ZnSn2O5 (C2/c)

ZnSn2O5 was modelled from MgGe2O5 (C2/c; itself a constructed crystal) by replacing Mg by Zn, then replacing Ge by Sn.

How was it computed?
r2SCAN: meta-GGA DFT (VASP), gave the structure
G0W0@r2SCAN: many-body GW (VASP), at the r2SCAN geometry
PBEsol: plane-wave DFT (GPAW), relaxed for itself
MACE-MPA-0: machine-learned potential, relaxed for itself

Computing times, on virtual CPUs of a shared Intel Xeon server
Method | k-points | One run
r2SCAN (VASP) | 6×6×5 | not given
r2SCAN (GPAW) | 6×6×5 | 22 min on 8 CPUs
PBEsol (GPAW) | 6×6×5 | 6.5 min on 8 CPUs
rSCAN (VASP) | 6×6×5 | not given
HSE06 (VASP) | 3×3×3 | not given
G0W0@r2SCAN (VASP) | 3×3×3 | not given
evGW0@PBEsol (VASP) | 2×2×2 | not given
G0W0+BSE (VASP) | 5×5×4 | not given
MACE-MPA-0 | n/a | under 1 s on 1 CPU
One run is the wall time to compute the 16-atom cell from scratch, at fixed geometry with those k-points, plus any analysis of its bands, orbitals and charges, which differs between methods. Semilocal runs correct the energies, forces and stresses of HSE06 (VASP) for a coarse k-mesh, and a single run's time leaves them out. The time of a method with +BSE in its name includes its semilocal bands and screening, but not the run whose gap it borrows.

The G0W0@r2SCAN gap is rough, as its basis and k-mesh aren't fully converged.

Where are the atoms?
Monoclinic, C2/c (No. 15), with a = 7.795 Å, b = 8.605 Å, c = 7.687 Å, β = 120.5°
O 4e (0, 0.177, 1/4), 8f (0.303, 0.013, 0.519), 8f (0.109, 0.222, 0.663)
Zn 4e (0, 0.047, 3/4)
Sn 4d (1/4, 3/4, 0), 4e (0, 0.607, 1/4)

Zn has 5 O at 1.92 to 2.27 Å.

What is known of its stability?
At 0 K, MACE-MPA-0 finds it unstable, with imaginary vibration at the zone centre (down to 27i cm⁻¹).

What does the calculation predict?
Property | Method and value
Band gap (eV) | r2SCAN gives 1.72, G0W0@r2SCAN gives 3.06, PBEsol gives 1.13
Formation energy (eV/atom) | r2SCAN gives −1.670, PBEsol gives −1.529, MACE-MPA-0 gives −1.616
Volume per atom (Å³) | r2SCAN gives 13.89, PBEsol gives 13.80, MACE-MPA-0 gives 14.36
Harmonic-mean electron mass (m_e) | r2SCAN gives 0.259, PBEsol gives 0.233

In r2SCAN the gap is direct; the valence edge is mainly O p; the conduction edge is mainly Sn s and O s. The self-consistent evGW0@PBEsol in the program VASP gives a band gap of 2.95 eV. Excitons were added by the Bethe-Salpeter equation (G0W0+BSE, in VASP), on r2SCAN bands moved rigidly to the gap of G0W0@r2SCAN. The equation's k-mesh and limited bands can put its refractive index 5% off, or 10% near the absorption edge. Too narrow a borrowed gap puts the excitons too low by as much, and an index too high. In G0W0+BSE, the mean refractive index at 589 nm is 2.03.